Relaxed point defects in Cu2MgSiTeSe3 (Pmn21)

Each is one defect in a periodic cell, named by the atoms that it adds and removes. Nearby atoms may have rearranged, and its site needn't be the most stable one. Unless it was free, the lattice is the bulk crystal's, which may come from another functional.

Mg in place of one Cu atom (Cu11Mg7Se18Si6Te6, charge +1), loosely relaxed in r2SCAN+rVV10:
48
Lattice="0 6.8049 -6.6779 8.1007 0 -6.6779 -8.1007 -6.8049 -6.6779" pbc="T T T"
Se -0.002 -1.023 -17.425
Si -0.018 1.166 -16.772
Te -0.079 -5.579 -14.302
Se 2.153 -2.19 -14.255
Te -0.019 1.369 -14.265
Se -2.194 -2.39 -14.209
Se -3.947 0.943 -14.2
Se 5.881 4.436 -14.224
Se 4.034 1.057 -14.058
Si -4.048 -1.246 -13.469
Mg -0.081 -1.187 -13.297
Cu -2.174 -4.601 -13.227
Cu -2.165 2.249 -13.222
Cu 2.12 2.248 -13.245
Te -4.039 -1.327 -10.957
Se -1.818 -4.421 -10.877
Te 4.064 -1.327 -10.928
Se 1.858 2.343 -10.864
Se 6.253 2.344 -10.872
Se -1.836 2.362 -10.865
Te 4.069 5.45 -10.945
Se 1.888 -4.473 -10.758
Se 0.012 -1.018 -10.737
Mg -4.02 -5.561 -10.117
Si 0.016 1.186 -10.108
Cu -6.18 -2.22 -9.978
Mg 4.055 1.261 -9.973
Cu -1.895 -2.201 -9.898
Cu 1.93 -2.187 -9.9
Mg -3.966 1.231 -9.935
Cu 1.932 4.57 -9.926
Cu 6.211 4.562 -9.905
Te -0.012 1.319 -7.594
Se -2.24 -2.35 -7.532
Se 2.189 -2.335 -7.53
Se 2.201 4.431 -7.544
Se 4.028 1.015 -7.398
Si 4.045 -1.191 -6.78
Si -4.042 -1.131 -6.755
Mg -0.018 -1.268 -6.663
Mg -5.893 -4.537 -6.606
Cu -2.143 2.229 -6.566
Cu 2.121 2.21 -6.565
Mg -0.021 5.449 -6.637
Se 1.846 2.343 -4.177
Se 0.023 -1.039 -4.088
Si -0.003 1.157 -3.473
Cu -1.882 -2.214 -3.235

Si in place of one Se atom (Cu12Mg6Se17Si7Te6, charge -1, atomic moments summing to 0.5 μB), relaxed in r2SCAN+rVV10:
48
Lattice="0 6.8049 -6.6779 8.1007 0 -6.6779 -8.1007 -6.8049 -6.6779" pbc="T T T"
Se -0.055 -1.048 -17.385
Si 0.012 1.219 -16.834
Te 0.078 -5.439 -14.26
Te 0.005 1.249 -14.269
Se -2.193 -2.399 -14.162
Se 4.039 1.032 -14.16
Se 5.929 4.479 -14.198
Se -3.976 0.979 -14.14
Si -4.031 -1.197 -13.437
Mg 0.047 -1.321 -13.295
Cu -2.093 2.235 -13.253
Cu 2.124 2.201 -13.258
Cu -2.115 -4.638 -13.21
Si 1.725 -4.332 -10.996
Te -4.048 -1.259 -10.923
Te 4.052 -1.274 -10.949
Se 1.84 2.346 -10.866
Se 6.225 2.343 -10.883
Se -1.843 2.392 -10.878
Te 4.054 5.46 -10.918
Se -1.955 -4.479 -10.832
Se 0.061 -1.042 -10.715
Si -0.019 1.178 -10.126
Mg -4.132 1.405 -10.126
Mg -4.111 -5.566 -10.012
Cu -1.901 -2.217 -9.953
Mg 4.04 1.277 -9.978
Cu 1.958 -2.383 -9.919
Cu -6.189 -2.205 -9.937
Cu 6.179 4.54 -9.857
Cu 1.909 4.575 -9.906
Te -0.007 1.316 -7.6
Se -5.842 -2.382 -7.546
Se 2.223 -2.354 -7.529
Se -2.179 -2.346 -7.547
Se 2.195 4.477 -7.517
Se 4.057 1.013 -7.4
Si -4.027 -1.16 -6.799
Si 4.057 -1.191 -6.758
Mg 0.015 -1.27 -6.661
Cu -2.164 2.227 -6.598
Cu 2.135 2.225 -6.594
Mg 0.013 5.597 -6.581
Cu -5.814 -4.667 -6.467
Se 1.816 2.352 -4.203
Se 0.01 -1.016 -4.079
Si -0.025 1.184 -3.428
Cu -1.911 -2.19 -3.236

Si in place of one Te atom (Cu12Mg6Se18Si7Te5, charge -2), relaxed in r2SCAN+rVV10:
48
Lattice="0 6.8049 -6.6779 8.1007 0 -6.6779 -8.1007 -6.8049 -6.6779" pbc="T T T"
Se 0.022 -0.895 -17.354
Si -0.001 1.339 -16.541
Te -0.011 -5.51 -14.317
Si -0.04 1.892 -14.323
Se -2.108 -2.199 -14.16
Se 6.056 4.45 -14.201
Se 2.007 -2.177 -14.146
Se -4.144 1.003 -14.082
Se 4.024 1.043 -14.034
Si -4.06 -1.197 -13.448
Mg -0.038 -0.514 -13.398
Cu -2.122 -4.477 -13.327
Cu -2.028 1.891 -13.267
Cu 1.931 1.982 -13.274
Te 4.082 5.465 -10.958
Se -1.855 -4.461 -10.938
Se 1.851 -4.453 -10.91
Te -4.066 -1.316 -10.916
Te 4.083 -1.323 -10.94
Se 6.286 2.374 -10.869
Se 0.001 -1.053 -10.787
Se -1.87 2.28 -10.828
Se 1.825 2.287 -10.827
Mg -3.979 -5.554 -9.982
Si -0.017 1.104 -10.044
Mg 4.079 1.258 -10.002
Cu -1.909 -2.271 -9.901
Cu -6.21 -2.208 -9.878
Cu 1.939 -2.237 -9.934
Mg -4.118 1.282 -9.935
Cu 1.923 4.552 -9.943
Cu 6.245 4.636 -9.881
Se 2.389 -2.471 -7.557
Se -2.386 -2.545 -7.537
Te 0.001 1.003 -7.525
Se 2.198 4.409 -7.537
Se 4.086 1.057 -7.424
Mg -0.003 -1.838 -6.831
Si -4.119 -1.186 -6.804
Si 4.158 -1.183 -6.822
Cu -6.023 -4.468 -6.627
Cu -2.07 2.184 -6.598
Cu 2.075 2.153 -6.587
Mg 0.08 5.583 -6.54
Se 0.034 -1.068 -4.197
Se 1.875 2.334 -4.177
Si 0.02 1.127 -3.481
Cu -1.846 -2.253 -3.264

Si in place of one Te atom (Cu12Mg6Se18Si7Te5, charge -1, atomic moments summing to 0.6 μB), loosely relaxed in r2SCAN+rVV10:
48
Lattice="0 6.8049 -6.6779 8.1007 0 -6.6779 -8.1007 -6.8049 -6.6779" pbc="T T T"
Se 0.018 -0.92 -17.36
Si 0.003 1.306 -16.592
Te 0.026 -5.519 -14.325
Si -0.018 1.826 -14.342
Se -2.124 -2.26 -14.17
Se 2.029 -2.217 -14.151
Se 6.02 4.448 -14.204
Se -4.041 1.005 -14.089
Se 3.953 1.041 -14.051
Si -4.045 -1.211 -13.445
Mg -0.071 -0.637 -13.417
Cu -2.088 -4.532 -13.304
Cu -1.996 1.979 -13.195
Cu 1.941 2.101 -13.197
Se -1.857 -4.465 -10.915
Se 1.854 -4.463 -10.921
Te -4.065 -1.322 -10.919
Te 4.082 -1.32 -10.938
Se 6.276 2.369 -10.88
Te 4.073 5.457 -10.949
Se 0.001 -1.05 -10.798
Se -1.853 2.302 -10.808
Se 1.82 2.307 -10.793
Mg -4.007 -5.554 -10.005
Cu 1.933 -2.243 -9.966
Si -0.014 1.098 -10.036
Mg -4.109 1.274 -9.96
Mg 4.087 1.259 -9.989
Cu -1.904 -2.261 -9.925
Cu -6.207 -2.215 -9.879
Cu 1.914 4.578 -9.927
Cu 6.237 4.617 -9.887
Se -2.352 -2.504 -7.556
Se 2.344 -2.435 -7.581
Te -0.027 1.056 -7.521
Se 2.203 4.422 -7.534
Se 4.086 1.043 -7.409
Mg -0.008 -1.731 -6.792
Si -4.123 -1.199 -6.79
Si 4.141 -1.189 -6.802
Cu -5.961 -4.516 -6.65
Cu -2.133 2.182 -6.61
Cu 2.081 2.161 -6.598
Mg 0.064 5.566 -6.55
Se 0.032 -1.057 -4.182
Se 1.866 2.342 -4.192
Si 0.018 1.14 -3.49
Cu -1.846 -2.227 -3.255

Si in place of one Cu atom (Cu11Mg6Se18Si7Te6, charge +3), loosely relaxed in r2SCAN+rVV10:
48
Lattice="0 6.8049 -6.6779 8.1007 0 -6.6779 -8.1007 -6.8049 -6.6779" pbc="T T T"
Se 0.028 -1.072 -17.378
Si -0.073 1.128 -16.824
Te 0.002 1.355 -14.325
Te -0.079 -5.512 -14.247
Se -2.283 -2.27 -14.224
Se 5.88 4.399 -14.209
Se 3.967 0.996 -14.073
Se -4.102 1.081 -14.059
Si -4.167 -1.251 -13.372
Mg -0.14 -1.185 -13.286
Cu -2.138 2.269 -13.271
Cu -2.196 -4.482 -13.229
Cu 2.106 2.271 -13.236
Se 1.9 -4.468 -10.941
Se -1.839 -4.398 -10.873
Te -4.058 -1.326 -10.874
Te 4.125 -1.331 -10.901
Se -1.779 2.369 -10.907
Se 1.878 2.358 -10.868
Se 6.268 2.358 -10.861
Te 4.06 5.468 -10.949
Se 0.044 -1.015 -10.756
Mg -4.035 -5.549 -10.107
Si 0.05 1.189 -10.118
Cu 1.966 -2.204 -9.962
Mg 4.057 1.277 -9.987
Cu -6.17 -2.304 -9.89
Cu -1.859 -2.17 -9.917
Mg -3.866 1.253 -9.946
Cu 1.941 4.575 -9.928
Cu 6.188 4.574 -9.922
Se -2.174 -2.34 -7.554
Se 2.206 -2.349 -7.584
Te -0.018 1.322 -7.606
Se -5.937 -2.379 -7.49
Se 2.137 4.446 -7.541
Se 4.087 1.019 -7.414
Si 4.051 -1.197 -6.791
Si -3.936 -1.165 -6.702
Si -6.03 -4.574 -6.64
Mg 0.042 -1.251 -6.639
Cu -2.186 2.176 -6.568
Cu 2.148 2.192 -6.632
Mg -0.059 5.389 -6.565
Se 1.868 2.343 -4.223
Se 0.035 -1.03 -4.045
Si 0.029 1.177 -3.538
Cu -1.845 -2.249 -3.207

Si in place of one Cu atom (Cu11Mg6Se18Si7Te6, charge +2, atomic moments summing to 0.6 μB), loosely relaxed in r2SCAN+rVV10:
48
Lattice="0 6.8049 -6.6779 8.1007 0 -6.6779 -8.1007 -6.8049 -6.6779" pbc="T T T"
Se -0.032 -1.044 -17.406
Si -0.092 1.138 -16.764
Se 2.09 -2.137 -14.293
Te -0.027 1.391 -14.27
Te 0.063 -5.457 -14.234
Se -2.219 -2.385 -14.216
Se -3.998 0.927 -14.181
Se 5.917 4.433 -14.212
Se 4.023 1.066 -14.068
Si -4.091 -1.29 -13.445
Mg -0.169 -1.149 -13.263
Cu -2.109 -4.586 -13.212
Cu -2.205 2.228 -13.232
Cu 2.115 2.263 -13.231
Se -1.863 -4.421 -10.851
Te 4.067 -1.352 -10.936
Te -4.033 -1.302 -10.936
Se 1.86 2.329 -10.854
Se -1.817 2.365 -10.875
Te 4.05 5.423 -10.948
Se 1.814 -4.499 -10.84
Se 6.267 2.33 -10.85
Se 0.017 -1.032 -10.727
Mg -4.042 -5.595 -10.131
Si 0.021 1.173 -10.1
Cu -6.18 -2.217 -10.005
Mg 4.053 1.238 -9.976
Mg -3.964 1.273 -9.96
Cu -1.891 -2.196 -9.89
Cu 1.938 -2.243 -9.931
Cu 6.185 4.542 -9.907
Cu 1.918 4.556 -9.923
Se 2.201 -2.341 -7.555
Te 0.008 1.288 -7.586
Se -2.255 -2.363 -7.534
Se 2.167 4.415 -7.543
Se 4.115 1.002 -7.4
Si 4.063 -1.21 -6.782
Si -4.026 -1.12 -6.753
Si -5.843 -4.411 -6.628
Mg -0.016 -1.293 -6.638
Cu -2.122 2.213 -6.562
Cu 2.169 2.171 -6.619
Mg -0.005 5.475 -6.604
Se 1.877 2.361 -4.22
Se 0.028 -1.016 -4.043
Si 0.046 1.191 -3.495
Cu -1.877 -2.221 -3.228

Si in place of one Mg atom (Cu24Mg11Se36Si13Te12, charge +2), relaxed in r2SCAN+rVV10:
96
Lattice="8.1007 6.8049 -6.6779 -8.1007 6.8049 -6.6779 0 13.6097 6.6779" pbc="T T T"
Se 0.018 12.526 -10.736
Si 0.015 14.738 -10.13
Cu -1.9 11.329 -9.925
Cu 1.946 11.337 -9.936
Te 0.014 21.679 -7.686
Te 0.019 8.19 -7.631
Se -2.327 11.26 -7.559
Se 2.356 11.259 -7.562
Te 0.01 14.849 -7.625
Se -2.169 18.079 -7.598
Se 2.199 18.082 -7.601
Se -4.055 7.867 -7.4
Se 4.089 7.864 -7.397
Se -4.066 14.692 -7.422
Se 4.079 14.692 -7.421
Si 4.113 12.517 -6.753
Mg 0.018 12.241 -6.718
Si -4.085 12.516 -6.75
Cu -2.125 9.049 -6.572
Cu 2.16 9.049 -6.572
Cu -5.998 9.055 -6.607
Cu 6.031 9.051 -6.598
Cu -2.101 15.851 -6.633
Cu 2.112 15.858 -6.632
Mg 0.015 19.118 -6.621
Mg 0.021 25.913 -6.636
Te -4.012 5.444 -4.267
Te 4.053 5.433 -4.266
Te -4.044 12.285 -4.264
Te 4.086 12.29 -4.269
Te -4.02 19.06 -4.31
Te 4.063 19.061 -4.31
Se 0.013 5.729 -4.153
Se -6.246 9.103 -4.217
Se -1.831 9.114 -4.177
Se 1.863 9.111 -4.176
Se 6.275 9.105 -4.212
Se -1.834 15.927 -4.243
Se 1.864 15.93 -4.24
Se -6.224 15.969 -4.225
Se 6.252 15.97 -4.228
Se -1.836 22.718 -4.24
Se 1.868 22.721 -4.236
Se 0.025 12.554 -4.133
Se 0.014 19.367 -4.055
Si 0.015 7.91 -3.532
Si 0.016 14.767 -3.486
Si 0.016 21.585 -3.465
Mg -4.055 8.024 -3.335
Mg 4.084 8.017 -3.337
Cu -6.203 11.349 -3.313
Cu 6.242 11.349 -3.306
Cu -1.875 11.374 -3.278
Cu 1.929 11.37 -3.278
Mg -4.018 14.884 -3.299
Mg 4.048 14.887 -3.299
Cu -1.899 18.144 -3.256
Cu -6.159 18.21 -3.251
Cu 1.936 18.156 -3.269
Mg -4.026 21.637 -3.32
Mg 4.056 21.636 -3.317
Cu -1.859 4.557 -3.216
Cu 1.887 4.564 -3.221
Cu 6.196 18.201 -3.24
Te 0.016 1.259 -0.95
Te 0.015 14.983 -0.977
Te 0.009 8.042 -0.92
Se -2.161 11.292 -0.898
Se 2.189 11.294 -0.896
Se -5.878 18.075 -0.871
Se -2.202 18.089 -0.877
Se 2.234 18.091 -0.883
Se 5.916 18.074 -0.865
Se -1.964 4.539 -0.808
Se 1.992 4.543 -0.814
Se -4.027 14.643 -0.733
Se 4.048 14.641 -0.732
Si -4.039 12.428 -0.135
Si 4.07 12.427 -0.134
Mg 0.018 19.177 -0.077
Si 4.074 19.248 -0.104
Si -4.039 19.253 -0.104
Si 0.015 5.672 0.012
Mg 0.012 12.423 0.012
Cu 5.994 15.825 0.048
Cu -2.101 9.075 0.064
Cu 2.111 9.079 0.068
Cu -5.972 15.83 0.052
Cu -2.122 15.865 0.102
Cu 2.146 15.868 0.106
Se 0.018 5.758 2.396
Se -1.839 15.935 2.495
Se 1.868 15.935 2.498
Se 0.015 12.565 2.585
Si 0.014 8.044 3.165
Si 0.015 14.762 3.226
